Relaxed structures from a DFT study of an adlayer of CH3CH(CH3)O on Si-terminated C49-TiSi2(021) (axes a < c < b)

They can include metastable forms and reference structures, such as a clean host or a free molecule. Learned potentials proposed many of the starting structures, and made any amorphous part.

A slab (C18H42O6Si60Ti30), relaxed in rev-vdW-DF2 with the first 50 atoms held:
156
Lattice="11.7086 0 0 -1.6479 11.592 0 0 0 27.5" pbc="T T F"
Si 1.822 2.099 6
Si 10.859 4.418 6
Si 8.188 6.736 6
Si 5.517 9.055 6
Si 2.845 11.373 6
Si 8.806 2.053 6.371
Si 6.135 4.371 6.371
Si 3.464 6.689 6.371
Si 0.793 9.008 6.371
Si 9.83 11.326 6.371
Ti 7.108 0.096 7.026
Ti 4.437 2.414 7.026
Ti 1.766 4.732 7.026
Ti -0.906 7.051 7.026
Ti 8.132 9.369 7.026
Ti 11.299 2.226 7.299
Ti 8.627 4.544 7.299
Ti 5.956 6.863 7.299
Ti 3.285 9.181 7.299
Ti 0.614 11.499 7.299
Si 9.6 0.269 7.954
Si 6.929 2.587 7.954
Si 4.258 4.906 7.954
Si 1.586 7.224 7.954
Si -1.085 9.543 7.954
Si 4.876 0.222 8.325
Si 2.205 2.541 8.325
Si -0.466 4.859 8.325
Si 8.571 7.177 8.325
Si 5.9 9.496 8.325
Si 0.732 0.844 9.162
Si 9.77 3.162 9.162
Si 7.098 5.481 9.162
Si 4.427 7.799 9.162
Si 1.756 10.117 9.162
Si 7.717 0.797 9.533
Si 5.045 3.115 9.533
Si 2.374 5.434 9.533
Si -0.297 7.752 9.533
Si 8.74 10.07 9.533
Ti 3.347 1.158 10.188
Ti 0.676 3.477 10.188
Ti 9.713 5.795 10.188
Ti 7.042 8.114 10.188
Ti 4.371 10.432 10.188
Ti 10.209 0.97 10.46
Ti 7.538 3.289 10.46
Ti 4.866 5.607 10.46
Ti 2.195 7.926 10.46
Ti -0.476 10.244 10.46
Si 5.861 1.347 11.125
Si 3.182 3.676 11.118
Si 0.498 5.992 11.132
Si 9.533 8.289 11.136
Si 6.875 10.596 11.126
Si 1.094 1.248 11.474
Si 10.114 3.599 11.47
Si 7.481 5.931 11.497
Si 4.826 8.254 11.496
Si 2.144 10.528 11.475
Si 8.655 1.887 12.322
Si 3.34 6.546 12.303
Si 9.693 11.157 12.34
Si 6.016 4.25 12.354
Si 0.667 8.878 12.353
Si 3.967 1.828 12.746
Si 1.242 4.181 12.817
Si 10.269 6.474 12.819
Si 7.592 8.728 12.788
Si 4.984 11.082 12.76
Ti 11.195 2.168 13.258
Ti 8.514 4.46 13.291
Ti 5.868 6.774 13.293
Ti 3.237 9.096 13.303
Ti 0.607 11.406 13.286
Ti 1.093 6.734 13.602
Ti 10.113 8.982 13.638
Ti 7.492 11.25 13.642
Ti 6.422 2.058 13.671
Ti 3.772 4.324 13.662
Si 2 2.288 14.147
Si 10.99 4.613 14.22
Si 3.076 11.559 14.208
Si 8.427 6.987 14.312
Si 5.758 9.333 14.29
Si 0.136 0.117 14.643
Si 8.922 2.131 14.622
Si 3.519 6.785 14.606
Si 6.16 4.47 14.82
Si 0.799 9.128 14.807
O 2.803 3.256 15.33
O 9.064 10.461 15.254
O 5.55 0.921 15.419
O -0.33 5.03 15.808
H 7.279 0.004 16.089
H 9.421 4.661 16.419
O 1.219 9.58 16.392
C 6.351 0.398 16.545
O 6.21 4.683 16.491
H 7.985 8.355 16.505
H 4.351 2.82 16.603
H 3.763 10.029 16.59
H 2.79 0.856 16.656
C 3.268 2.986 16.694
H 5.508 7.317 16.718
C 9.077 10.209 16.721
H 7.127 2.392 16.922
H 10.914 2.693 16.89
C 10.423 4.792 16.878
H 7.664 6.08 16.95
H 10.053 9.727 16.901
H 3.495 5.096 17.035
H 6.978 9.747 16.99
H 2.013 7.072 17.121
C 7.963 9.272 17.112
H 9.72 0.472 17.197
H 10.067 6.891 17.225
H 11.501 0.576 17.286
C 2.594 1.754 17.263
H 1.506 1.906 17.329
C 3.975 10.875 17.259
C 6.744 5.655 17.399
H -0.101 8.309 17.355
C 6.689 1.548 17.47
C 2.997 4.237 17.502
H 1.918 4.444 17.542
C 8.986 11.519 17.482
C 10.796 3.514 17.611
C 5.749 6.782 17.65
C 0.841 8.843 17.569
H 3.022 11.232 17.672
C 10.401 6.005 17.785
C 1.913 7.819 17.921
H 5.795 1.91 18.002
H 4.818 6.385 18.079
H 2.886 8.317 18.055
H 4.604 10.508 18.088
H 7.418 1.201 18.222
H 0.029 3.639 18.166
H -0.3 6.188 18.184
H 8.097 8.995 18.171
H 2.974 1.569 18.28
H 10.006 3.236 18.328
H 6.172 7.507 18.362
H -0.102 10.62 18.399
H 3.386 4.121 18.526
H 7.82 4.128 18.519
H 9.717 5.841 18.631
H 8.952 11.315 18.563
C 7.086 4.927 18.694
C 0.597 9.829 18.706
H 1.662 7.295 18.858
H 1.538 10.306 19.019
H 6.176 4.472 19.115
H 7.496 5.628 19.437
H 0.174 9.305 19.578

A slab (C18H42O6Si60Ti30), relaxed in rev-vdW-DF2 with the first 50 atoms held:
156
Lattice="11.7086 0 0 -1.6479 11.592 0 0 0 27.5" pbc="T T F"
Si 1.822 2.099 6
Si 10.859 4.418 6
Si 8.188 6.736 6
Si 5.517 9.055 6
Si 2.845 11.373 6
Si 8.806 2.053 6.371
Si 6.135 4.371 6.371
Si 3.464 6.689 6.371
Si 0.793 9.008 6.371
Si 9.83 11.326 6.371
Ti 7.108 0.096 7.026
Ti 4.437 2.414 7.026
Ti 1.766 4.732 7.026
Ti -0.906 7.051 7.026
Ti 8.132 9.369 7.026
Ti 11.299 2.226 7.299
Ti 8.627 4.544 7.299
Ti 5.956 6.863 7.299
Ti 3.285 9.181 7.299
Ti 0.614 11.499 7.299
Si 9.6 0.269 7.954
Si 6.929 2.587 7.954
Si 4.258 4.906 7.954
Si 1.586 7.224 7.954
Si -1.085 9.543 7.954
Si 4.876 0.222 8.325
Si 2.205 2.541 8.325
Si -0.466 4.859 8.325
Si 8.571 7.177 8.325
Si 5.9 9.496 8.325
Si 0.732 0.844 9.162
Si 9.77 3.162 9.162
Si 7.098 5.481 9.162
Si 4.427 7.799 9.162
Si 1.756 10.117 9.162
Si 7.717 0.797 9.533
Si 5.045 3.115 9.533
Si 2.374 5.434 9.533
Si -0.297 7.752 9.533
Si 8.74 10.07 9.533
Ti 3.347 1.158 10.188
Ti 0.676 3.477 10.188
Ti 9.713 5.795 10.188
Ti 7.042 8.114 10.188
Ti 4.371 10.432 10.188
Ti 10.209 0.97 10.46
Ti 7.538 3.289 10.46
Ti 4.866 5.607 10.46
Ti 2.195 7.926 10.46
Ti -0.476 10.244 10.46
Si 5.858 1.351 11.123
Si 3.183 3.657 11.13
Si 0.501 5.98 11.112
Si 9.552 8.292 11.119
Si 6.867 10.63 11.125
Si 1.094 1.261 11.483
Si 10.158 3.612 11.502
Si 7.466 5.896 11.498
Si 4.784 8.212 11.484
Si 2.145 10.576 11.496
Si 3.317 6.521 12.314
Si 0.674 8.889 12.334
Si 9.684 11.167 12.325
Si 8.71 1.925 12.367
Si 6.021 4.237 12.384
Si 3.96 1.792 12.78
Si 1.218 4.166 12.766
Si 10.299 6.426 12.762
Si 7.629 8.769 12.754
Si 4.909 11.118 12.771
Ti 11.218 2.148 13.304
Ti 8.571 4.45 13.313
Ti 5.863 6.751 13.329
Ti 3.186 9.111 13.288
Ti 0.543 11.401 13.3
Ti 6.473 2.043 13.635
Ti 1.083 6.69 13.602
Ti 3.771 4.314 13.671
Ti 10.147 8.947 13.66
Ti 7.421 11.297 13.682
Si 2 2.299 14.112
Si 5.659 9.229 14.123
Si 8.357 6.92 14.207
Si -0.578 4.721 14.343
Si 4.763 0.086 14.367
Si 3.51 6.783 14.62
Si 9.898 11.397 14.629
Si 8.846 2.099 14.846
Si 0.818 9.059 14.78
Si 6.144 4.363 14.886
O 2.8 3.201 15.348
O 6.484 10.141 15.32
O 9.209 7.937 15.352
H 11.243 2.168 16.429
H -0.838 7.259 16.372
O 0.948 9.51 16.401
O 9.185 2.404 16.484
H 1.127 3.613 16.49
O 6.176 4.814 16.514
H 9.181 5.479 16.576
C 9.834 7.545 16.628
H 6.484 7.813 16.649
C 2.188 3.365 16.673
H 2.962 9.132 16.678
H 2.669 5.453 16.847
C 6.483 9.992 16.774
H 1.803 1.226 16.867
H 6.242 2.159 16.869
H 4.893 8.524 16.991
H 7.543 10.082 17.049
H 4.643 11.085 17.023
H 7.756 0.501 17.088
H 10.211 9.64 17.067
C 10.433 2.232 17.183
C 9.089 6.372 17.211
C 5.971 8.624 17.185
H 10.295 0.078 17.319
H 8.024 6.613 17.311
C 2.043 9.242 17.289
C 2.317 2.04 17.404
C 2.847 4.517 17.39
H 1.521 7.14 17.35
C 5.684 11.125 17.376
H 3.377 1.768 17.489
H 7.806 4.053 17.534
H 10.838 4.345 17.478
H 3.931 4.373 17.458
C 9.835 8.737 17.565
H 2.445 11.337 17.649
C 6.717 4.128 17.669
C 6.162 2.718 17.813
C 10.418 0.94 17.986
C 1.79 7.945 18.047
H 8.828 8.918 17.966
H 5.107 2.737 18.118
C 10.673 3.439 18.077
H 9.487 6.134 18.209
C 2.196 10.433 18.22
H 6.134 8.487 18.267
H 1.892 2.113 18.416
H 2.425 4.615 18.403
H -1.205 8.524 18.413
H 11.369 0.816 18.526
H 5.69 11.052 18.476
H 6.731 2.174 18.583
H 2.69 7.637 18.604
H 9.595 0.947 18.718
H -0.151 3.277 18.711
H 9.805 3.601 18.735
H 6.779 5.987 18.817
H 0.966 8.073 18.766
H 1.251 10.608 18.759
C 6.399 4.962 18.906
H 2.993 10.252 18.958
H 5.313 5.011 19.072
H 6.86 4.5 19.793

A slab (C18H42O6Si60Ti30), relaxed in rev-vdW-DF2 with the first 50 atoms held:
156
Lattice="11.7086 0 0 -1.6479 11.592 0 0 0 27.5" pbc="T T F"
Si 1.822 2.099 6
Si 10.859 4.418 6
Si 8.188 6.736 6
Si 5.517 9.055 6
Si 2.845 11.373 6
Si 8.806 2.053 6.371
Si 6.135 4.371 6.371
Si 3.464 6.689 6.371
Si 0.793 9.008 6.371
Si 9.83 11.326 6.371
Ti 7.108 0.096 7.026
Ti 4.437 2.414 7.026
Ti 1.766 4.732 7.026
Ti -0.906 7.051 7.026
Ti 8.132 9.369 7.026
Ti 11.299 2.226 7.299
Ti 8.627 4.544 7.299
Ti 5.956 6.863 7.299
Ti 3.285 9.181 7.299
Ti 0.614 11.499 7.299
Si 9.6 0.269 7.954
Si 6.929 2.587 7.954
Si 4.258 4.906 7.954
Si 1.586 7.224 7.954
Si -1.085 9.543 7.954
Si 4.876 0.222 8.325
Si 2.205 2.541 8.325
Si -0.466 4.859 8.325
Si 8.571 7.177 8.325
Si 5.9 9.496 8.325
Si 0.732 0.844 9.162
Si 9.77 3.162 9.162
Si 7.098 5.481 9.162
Si 4.427 7.799 9.162
Si 1.756 10.117 9.162
Si 7.717 0.797 9.533
Si 5.045 3.115 9.533
Si 2.374 5.434 9.533
Si -0.297 7.752 9.533
Si 8.74 10.07 9.533
Ti 3.347 1.158 10.188
Ti 0.676 3.477 10.188
Ti 9.713 5.795 10.188
Ti 7.042 8.114 10.188
Ti 4.371 10.432 10.188
Ti 10.209 0.97 10.46
Ti 7.538 3.289 10.46
Ti 4.866 5.607 10.46
Ti 2.195 7.926 10.46
Ti -0.476 10.244 10.46
Si 5.861 1.347 11.123
Si 3.181 3.677 11.118
Si 0.497 5.992 11.134
Si 9.533 8.288 11.136
Si 6.874 10.595 11.126
Si 1.096 1.247 11.476
Si 10.116 3.6 11.471
Si 7.483 5.932 11.497
Si 4.826 8.254 11.497
Si 2.142 10.527 11.476
Si 8.657 1.887 12.322
Si 3.34 6.545 12.299
Si 9.692 11.157 12.336
Si 6.019 4.251 12.353
Si 0.669 8.879 12.357
Si 3.966 1.828 12.742
Si 1.241 4.181 12.822
Si 10.27 6.474 12.824
Si 7.591 8.725 12.787
Si 4.982 11.083 12.759
Ti 11.195 2.169 13.26
Ti 8.517 4.46 13.291
Ti 5.869 6.773 13.295
Ti 3.239 9.095 13.303
Ti 0.608 11.401 13.296
Ti 1.094 6.738 13.603
Ti 10.11 8.983 13.633
Ti 7.491 11.248 13.64
Ti 6.422 2.06 13.667
Ti 3.776 4.323 13.661
Si 2.004 2.287 14.15
Si 10.992 4.614 14.233
Si 3.071 11.564 14.205
Si 8.43 6.989 14.319
Si 5.755 9.335 14.289
Si 0.136 0.118 14.64
Si 8.921 2.126 14.623
Si 3.518 6.778 14.6
Si 6.169 4.467 14.819
Si 0.79 9.127 14.83
O 9.068 10.453 15.23
O 2.812 3.259 15.327
O 5.542 0.941 15.409
O -0.333 5.008 15.829
H 7.255 0 16.085
H 9.423 4.629 16.444
H 7.807 8.419 16.449
C 6.332 0.411 16.537
O 6.233 4.663 16.491
O 1.126 9.453 16.47
H 4.353 2.857 16.62
H 3.702 10.071 16.56
H 2.804 0.879 16.674
C 3.266 3.012 16.699
C 9.12 10.121 16.68
H 10.915 2.629 16.835
H 5.561 7.287 16.752
H 10.039 9.519 16.772
H 7.143 2.388 16.916
C 10.429 4.734 16.899
H 3.474 5.128 17.02
H 7.711 6.033 16.964
H 0.573 7.539 17.037
H 3.106 7.767 17.044
H 6.995 9.896 17.042
C 7.922 9.305 17.09
C 3.935 10.899 17.243
H 0.101 0.344 17.296
H 10.021 0.456 17.318
C 2.598 1.779 17.274
H 1.51 1.926 17.33
H 10.138 6.832 17.343
C 6.787 5.613 17.41
C 6.691 1.552 17.464
C 2.974 4.271 17.488
H 1.893 4.473 17.506
C 1.078 8.417 17.477
C 9.233 11.387 17.511
C 10.798 3.426 17.583
C 5.805 6.744 17.678
H 2.991 11.262 17.676
C 10.425 5.905 17.861
C 2.474 7.993 17.915
H 5.805 1.93 17.998
H 0.031 3.531 18.142
H 4.877 6.344 18.109
H 8.073 8.966 18.128
H 4.566 10.499 18.055
H 7.415 1.19 18.212
H 2.972 1.604 18.295
H 10.009 3.127 18.291
H -0.283 6.033 18.299
H 6.233 7.461 18.395
H 7.848 4.062 18.517
H 3.347 4.168 18.52
H 2.406 7.083 18.532
H 2.963 8.777 18.51
H -0.769 9.086 18.451
H 9.239 11.125 18.58
C 7.119 4.864 18.696
H 9.716 5.721 18.681
C 0.293 8.933 18.678
H 0.72 9.893 19.007
H 6.202 4.41 19.105
H 7.528 5.553 19.451
H 0.36 8.221 19.516

A slab (C18H42O6Si60Ti30), relaxed in rev-vdW-DF2 with the first 50 atoms held:
156
Lattice="11.7086 0 0 -1.6479 11.592 0 0 0 27.5" pbc="T T F"
Si 1.822 2.099 6
Si 10.859 4.418 6
Si 8.188 6.736 6
Si 5.517 9.055 6
Si 2.845 11.373 6
Si 8.806 2.053 6.371
Si 6.135 4.371 6.371
Si 3.464 6.689 6.371
Si 0.793 9.008 6.371
Si 9.83 11.326 6.371
Ti 7.108 0.096 7.026
Ti 4.437 2.414 7.026
Ti 1.766 4.732 7.026
Ti -0.906 7.051 7.026
Ti 8.132 9.369 7.026
Ti 11.299 2.226 7.299
Ti 8.627 4.544 7.299
Ti 5.956 6.863 7.299
Ti 3.285 9.181 7.299
Ti 0.614 11.499 7.299
Si 9.6 0.269 7.954
Si 6.929 2.587 7.954
Si 4.258 4.906 7.954
Si 1.586 7.224 7.954
Si -1.085 9.543 7.954
Si 4.876 0.222 8.325
Si 2.205 2.541 8.325
Si -0.466 4.859 8.325
Si 8.571 7.177 8.325
Si 5.9 9.496 8.325
Si 0.732 0.844 9.162
Si 9.77 3.162 9.162
Si 7.098 5.481 9.162
Si 4.427 7.799 9.162
Si 1.756 10.117 9.162
Si 7.717 0.797 9.533
Si 5.045 3.115 9.533
Si 2.374 5.434 9.533
Si -0.297 7.752 9.533
Si 8.74 10.07 9.533
Ti 3.347 1.158 10.188
Ti 0.676 3.477 10.188
Ti 9.713 5.795 10.188
Ti 7.042 8.114 10.188
Ti 4.371 10.432 10.188
Ti 10.209 0.97 10.46
Ti 7.538 3.289 10.46
Ti 4.866 5.607 10.46
Ti 2.195 7.926 10.46
Ti -0.476 10.244 10.46
Si 5.845 1.342 11.111
Si 3.187 3.657 11.114
Si 0.501 5.995 11.131
Si 9.553 8.303 11.123
Si 6.874 10.612 11.125
Si 1.099 1.257 11.496
Si 10.131 3.576 11.483
Si 7.49 5.94 11.496
Si 4.788 8.218 11.484
Si 2.142 10.569 11.503
Si 8.664 1.886 12.316
Si 6.023 4.255 12.333
Si 3.311 6.533 12.323
Si 0.691 8.881 12.37
Si 9.719 11.188 12.383
Si 3.934 1.794 12.749
Si 1.268 4.142 12.768
Si 10.252 6.479 12.787
Si 7.649 8.744 12.761
Si 4.914 11.115 12.774
Ti 11.202 2.104 13.323
Ti 8.538 4.47 13.281
Ti 5.885 6.769 13.304
Ti 3.196 9.105 13.3
Ti 0.558 11.413 13.317
Ti 6.427 2.055 13.597
Ti 10.16 8.989 13.634
Ti 3.79 4.32 13.652
Ti 1.05 6.678 13.694
Ti 7.467 11.258 13.653
Si 11.028 4.582 14.121
Si 5.682 9.252 14.128
Si 1.99 2.285 14.2
Si 4.759 0.103 14.339
Si 8.45 7.047 14.362
Si 8.852 2.135 14.624
Si 3.526 6.77 14.623
Si 6.175 4.41 14.783
Si 0.826 9.075 14.847
Si 9.828 11.293 14.896
O 2.864 3.324 15.301
O 6.481 10.236 15.299
O 0.021 5.348 15.486
H 3.257 9.35 16.326
O 6.343 4.808 16.415
H 9.882 5.638 16.389
O 11.418 0.096 16.537
H 4.414 2.735 16.523
O 1.19 9.461 16.46
H 6.481 7.812 16.596
H 7.969 9.798 16.623
H 2.678 1.009 16.661
C 3.364 3.05 16.651
H 10.635 3.212 16.705
H 8.266 4.11 16.743
C 10.912 5.389 16.711
C 6.883 9.952 16.677
H 3.946 5.105 17.03
H 8.769 0.461 17.132
H -0.123 7.408 17.087
H 10.147 9.09 17.072
C 2.474 9.381 17.113
C 2.545 1.932 17.244
H 1.479 2.192 17.228
H 6.661 2.271 17.227
C 6.213 8.696 17.194
H 5.12 8.805 17.186
C 7.348 4.326 17.323
H 2.445 7.222 17.326
H 2.782 11.52 17.335
C 10.948 4.024 17.38
H 5.48 11.408 17.429
C 3.288 4.335 17.453
H 2.255 4.709 17.467
H -0.203 11.205 17.547
C 6.555 11.185 17.497
C -0.288 6.47 17.63
H 0.26 3.81 17.726
C -1.288 11.155 17.714
H 8.024 6.326 17.824
C 6.883 3.036 17.987
C 2.559 8.116 17.953
C 10.07 9.696 17.986
C 2.686 10.624 17.963
H 0.654 6.163 18.103
H 6.532 8.513 18.231
H 2.851 1.735 18.282
H 10.284 4.019 18.258
C 7.628 5.434 18.329
H 10.68 6.652 18.424
H 9.056 9.591 18.402
H 3.612 4.144 18.488
H 3.532 8.058 18.464
H 5.977 3.214 18.587
H 3.606 10.522 18.559
H 6.815 11.018 18.554
H 0.198 1.493 18.724
H 7.669 2.64 18.65
H 1.768 8.116 18.719
H -0.927 9.287 18.719
H 1.841 10.759 18.657
H 6.695 5.712 18.843
C -0.035 0.436 18.899
H 10.593 0.351 19.089
H 8.355 5.102 19.086
H 0.5 0.106 19.803

A slab (C21H49O7Si60Ti30), relaxed in rev-vdW-DF2 with the first 50 atoms held:
167
Lattice="11.7086 0 0 -1.6479 11.592 0 0 0 27.5" pbc="T T F"
Si 1.822 2.099 6
Si 10.859 4.418 6
Si 8.188 6.736 6
Si 5.517 9.055 6
Si 2.845 11.373 6
Si 8.806 2.053 6.371
Si 6.135 4.371 6.371
Si 3.464 6.689 6.371
Si 0.793 9.008 6.371
Si 9.83 11.326 6.371
Ti 7.108 0.096 7.026
Ti 4.437 2.414 7.026
Ti 1.766 4.732 7.026
Ti -0.906 7.051 7.026
Ti 8.132 9.369 7.026
Ti 11.299 2.226 7.299
Ti 8.627 4.544 7.299
Ti 5.956 6.863 7.299
Ti 3.285 9.181 7.299
Ti 0.614 11.499 7.299
Si 9.6 0.269 7.954
Si 6.929 2.587 7.954
Si 4.258 4.906 7.954
Si 1.586 7.224 7.954
Si -1.085 9.543 7.954
Si 4.876 0.222 8.325
Si 2.205 2.541 8.325
Si -0.466 4.859 8.325
Si 8.571 7.177 8.325
Si 5.9 9.496 8.325
Si 0.732 0.844 9.162
Si 9.77 3.162 9.162
Si 7.098 5.481 9.162
Si 4.427 7.799 9.162
Si 1.756 10.117 9.162
Si 7.717 0.797 9.533
Si 5.045 3.115 9.533
Si 2.374 5.434 9.533
Si -0.297 7.752 9.533
Si 8.74 10.07 9.533
Ti 3.347 1.158 10.188
Ti 0.676 3.477 10.188
Ti 9.713 5.795 10.188
Ti 7.042 8.114 10.188
Ti 4.371 10.432 10.188
Ti 10.209 0.97 10.46
Ti 7.538 3.289 10.46
Ti 4.866 5.607 10.46
Ti 2.195 7.926 10.46
Ti -0.476 10.244 10.46
Si 5.849 1.363 11.13
Si 3.167 3.669 11.129
Si 0.499 5.958 11.114
Si 9.547 8.299 11.121
Si 6.888 10.626 11.123
Si 1.12 1.295 11.5
Si 10.158 3.606 11.509
Si 7.463 5.889 11.505
Si 4.795 8.214 11.49
Si 2.11 10.548 11.478
Si 3.329 6.552 12.338
Si 0.635 8.851 12.292
Si 8.709 1.922 12.388
Si 6.018 4.222 12.379
Si 9.718 11.197 12.352
Si 10.285 6.436 12.748
Si 3.889 1.861 12.796
Si 1.244 4.121 12.799
Si 7.634 8.755 12.764
Si 4.975 11.108 12.761
Ti 11.241 2.136 13.29
Ti 8.561 4.429 13.342
Ti 5.855 6.764 13.336
Ti 3.195 9.111 13.285
Ti 0.513 11.422 13.305
Ti 3.779 4.38 13.63
Ti 1.098 6.65 13.571
Ti 10.112 8.977 13.65
Ti 6.446 2.027 13.686
Ti 7.47 11.283 13.665
Si 4.662 0.01 14.124
Si 8.378 6.887 14.219
Si 5.69 9.229 14.169
Si 2.06 2.424 14.335
Si -0.611 4.71 14.258
Si 0.87 9.078 14.589
Si 3.431 6.762 14.802
Si 9.829 11.383 14.818
Si 8.915 2.058 14.87
Si 6.164 4.382 14.865
O 5.373 0.933 15.395
O 9.231 7.857 15.398
O 6.499 10.171 15.378
H 7.04 0.188 16.315
H 10.633 6.631 16.284
H 3.773 9.883 16.274
H 2.638 0.33 16.401
O 9.51 2.235 16.446
H 0.96 6.207 16.449
O 3.512 7.204 16.439
H 8.101 9.37 16.361
H 3.449 4.511 16.453
O 6.374 4.552 16.541
H 6.5 7.554 16.506
O 10.042 11.462 16.475
C 6 0.372 16.602
C 9.873 7.354 16.628
C 7.081 9.654 16.637
H -0.055 3.825 16.659
H 9.102 4.236 16.72
H -0.372 8.963 16.794
H 0.688 1.739 16.979
H 8.175 6.01 17.007
H 1.963 8.427 17.032
H 5.209 8.643 17.007
C 3.677 10.681 17.025
H 4.285 3.081 17.055
C 6.28 8.454 17.098
H 2.614 10.846 17.218
H 9.156 0.097 17.287
H 6.291 2.368 17.339
C 9.59 3.416 17.272
C 4.06 4.126 17.284
H 5.097 6.003 17.271
C 2.184 0.269 17.402
C 0.736 0.706 17.36
C 1.428 6.383 17.431
C 2.458 7.492 17.371
C -1.194 8.511 17.365
C 5.332 4.95 17.476
C 8.873 6.669 17.542
C 11.035 3.795 17.568
H 9.78 9.3 17.567
C 5.952 1.395 17.71
C 7.147 10.737 17.697
H 1.884 5.441 17.755
H 0.611 10.824 17.768
H -0.649 4.794 18.023
H 4.133 10.335 17.962
H 2.757 0.922 18.079
H 4.938 1.491 18.122
H 8.299 7.409 18.11
H 3.44 4.152 18.195
H 0.643 6.645 18.154
H 6.489 8.234 18.156
H 6.185 10.888 18.202
H -0.223 3.1 18.287
H 9.427 6.061 18.27
H -0.8 8.153 18.328
H 7.79 3.016 18.409
H 6.62 1.077 18.524
H 7.869 10.407 18.46
C 8.855 3.165 18.579
C 0.117 0.617 18.748
H 10.77 0.907 18.731
H 3.881 8.443 18.74
C 3.062 7.715 18.755
C 5.867 4.852 18.899
H 6.831 5.371 18.995
H 9.266 2.275 19.08
H -1.457 11.177 19.127
H 5.993 3.811 19.226
H 3.449 6.769 19.159
H 8.981 4.021 19.26
H 0.655 1.275 19.448
H 2.283 8.085 19.44
H 5.151 5.332 19.583

A slab (C21H49O7Si60Ti30), relaxed in rev-vdW-DF2 with the first 50 atoms held:
167
Lattice="11.7086 0 0 -1.6479 11.592 0 0 0 27.5" pbc="T T F"
Si 1.822 2.099 6
Si 10.859 4.418 6
Si 8.188 6.736 6
Si 5.517 9.055 6
Si 2.845 11.373 6
Si 8.806 2.053 6.371
Si 6.135 4.371 6.371
Si 3.464 6.689 6.371
Si 0.793 9.008 6.371
Si 9.83 11.326 6.371
Ti 7.108 0.096 7.026
Ti 4.437 2.414 7.026
Ti 1.766 4.732 7.026
Ti -0.906 7.051 7.026
Ti 8.132 9.369 7.026
Ti 11.299 2.226 7.299
Ti 8.627 4.544 7.299
Ti 5.956 6.863 7.299
Ti 3.285 9.181 7.299
Ti 0.614 11.499 7.299
Si 9.6 0.269 7.954
Si 6.929 2.587 7.954
Si 4.258 4.906 7.954
Si 1.586 7.224 7.954
Si -1.085 9.543 7.954
Si 4.876 0.222 8.325
Si 2.205 2.541 8.325
Si -0.466 4.859 8.325
Si 8.571 7.177 8.325
Si 5.9 9.496 8.325
Si 0.732 0.844 9.162
Si 9.77 3.162 9.162
Si 7.098 5.481 9.162
Si 4.427 7.799 9.162
Si 1.756 10.117 9.162
Si 7.717 0.797 9.533
Si 5.045 3.115 9.533
Si 2.374 5.434 9.533
Si -0.297 7.752 9.533
Si 8.74 10.07 9.533
Ti 3.347 1.158 10.188
Ti 0.676 3.477 10.188
Ti 9.713 5.795 10.188
Ti 7.042 8.114 10.188
Ti 4.371 10.432 10.188
Ti 10.209 0.97 10.46
Ti 7.538 3.289 10.46
Ti 4.866 5.607 10.46
Ti 2.195 7.926 10.46
Ti -0.476 10.244 10.46
Si 5.849 1.363 11.13
Si 3.168 3.669 11.129
Si 0.499 5.958 11.114
Si 9.547 8.299 11.121
Si 6.888 10.626 11.123
Si 1.12 1.295 11.501
Si 10.158 3.606 11.509
Si 7.463 5.889 11.505
Si 4.795 8.214 11.49
Si 2.11 10.547 11.478
Si 3.329 6.552 12.339
Si 0.635 8.851 12.292
Si 8.71 1.922 12.388
Si 6.019 4.222 12.379
Si 9.718 11.197 12.352
Si 10.286 6.436 12.747
Si 3.889 1.861 12.796
Si 1.244 4.12 12.799
Si 7.634 8.755 12.764
Si 4.975 11.108 12.761
Ti 11.241 2.136 13.29
Ti 8.562 4.429 13.343
Ti 5.856 6.764 13.335
Ti 3.195 9.111 13.285
Ti 0.513 11.422 13.305
Ti 3.779 4.38 13.63
Ti 1.098 6.65 13.571
Ti 10.112 8.977 13.65
Ti 6.447 2.027 13.686
Ti 7.47 11.283 13.666
Si 4.662 0.01 14.125
Si 8.379 6.887 14.219
Si 5.69 9.229 14.169
Si 2.061 2.424 14.335
Si -0.611 4.711 14.258
Si 0.871 9.078 14.589
Si 3.431 6.762 14.802
Si 9.829 11.384 14.818
Si 8.915 2.058 14.87
Si 6.163 4.382 14.866
O 5.374 0.933 15.395
O 9.232 7.857 15.398
O 6.5 10.17 15.377
H 7.043 0.187 16.311
H 10.636 6.633 16.283
H 3.774 9.884 16.277
H 2.639 0.324 16.399
O 9.51 2.234 16.447
O 3.511 7.204 16.439
H 8.102 9.368 16.36
H 3.446 4.51 16.462
O 6.374 4.554 16.541
H 0.964 6.201 16.453
H 6.503 7.552 16.506
O 10.042 11.463 16.475
C 6.004 0.372 16.602
C 9.876 7.354 16.628
C 7.083 9.652 16.636
H -0.052 3.818 16.656
H 9.106 4.236 16.72
H -0.37 8.964 16.794
H 0.693 1.737 16.98
H 8.179 6.009 17.006
H 1.962 8.427 17.031
H 5.211 8.641 17.006
C 3.681 10.682 17.027
H 4.29 3.08 17.052
C 6.282 8.452 17.097
H 2.619 10.848 17.224
H 9.159 0.095 17.286
H 6.3 2.369 17.336
C 9.593 3.416 17.272
C 4.062 4.123 17.288
H 5.095 6.003 17.269
C 2.186 0.263 17.401
C 0.739 0.704 17.359
C 1.429 6.382 17.435
C 2.458 7.493 17.372
C -1.193 8.512 17.365
C 5.332 4.951 17.477
C 8.877 6.669 17.541
C 11.039 3.792 17.566
H 9.782 9.302 17.565
C 5.96 1.396 17.708
C 7.15 10.735 17.696
H 1.888 5.442 17.765
H 0.612 10.819 17.767
H -0.642 4.793 18.017
H 4.14 10.336 17.962
H 2.761 0.917 18.077
H 4.948 1.493 18.125
H 8.302 7.407 18.11
H 3.447 4.143 18.202
H 0.643 6.646 18.155
H 6.49 8.233 18.155
H 6.189 10.886 18.203
H -0.22 3.099 18.287
H 9.432 6.061 18.27
H -0.799 8.155 18.328
H 7.794 3.022 18.414
H 6.632 1.078 18.52
H 7.872 10.405 18.459
C 8.86 3.167 18.581
C 0.12 0.616 18.748
H 10.774 0.907 18.732
H 3.88 8.449 18.738
C 3.062 7.72 18.755
C 5.87 4.857 18.898
H 6.833 5.378 18.992
H 9.268 2.276 19.081
H -1.454 11.176 19.127
H 5.999 3.817 19.228
H 3.452 6.775 19.161
H 8.991 4.023 19.261
H 0.66 1.273 19.448
H 2.283 8.089 19.44
H 5.154 5.338 19.583
